Relaxed crystal structures

CaIn2As2 (P63/mmc), relaxed in r2SCAN:
{"group": "P6_3/mmc", "cell": {"a": 4.174, "c": 17.783}, "sites": [["Ca", "2a", 0, 0, 0], ["In", "4f", "1/3", "2/3", 0.6714], ["As", "4f", "1/3", "2/3", 0.1027]]}

CaIn2As2 (R-3m), relaxed in r2SCAN:
{"group": "R-3m", "cell": {"a": 4.181, "c": 26.635}, "sites": [["Ca", "3a", 0, 0, 0], ["In", "6c", 0, 0, 0.4476], ["As", "6c", 0, 0, 0.2648]]}

Sr3In4Ga2As6 (C2/m), relaxed in r2SCAN:
{"group": "C2/m", "cell": {"a": 7.271, "b": 12.593, "c": 9.243, "beta": 105.24}, "sites": [["Sr", "2a", 0, 0, 0], ["Sr", "4g", 0, 0.3298, 0], ["Ga", "4i", 0.453, 0, 0.3566], ["In", "8j", 0.4481, 0.3339, 0.3467], ["As", "4i", 0.7239, 0, 0.2258], ["As", "8j", 0.2508, 0.1581, 0.2273]]}

Ca3In4Ga2As6 (C2/m), relaxed in r2SCAN:
{"group": "C2/m", "cell": {"a": 7.143, "b": 12.369, "c": 9.019, "beta": 105.36}, "sites": [["Ca", "2a", 0, 0, 0], ["Ca", "4g", 0, 0.3302, 0], ["Ga", "4i", 0.452, 0, 0.3529], ["In", "8j", 0.4467, 0.3337, 0.3427], ["As", "4i", 0.7193, 0, 0.2143], ["As", "8j", 0.2469, 0.1577, 0.2146]]}
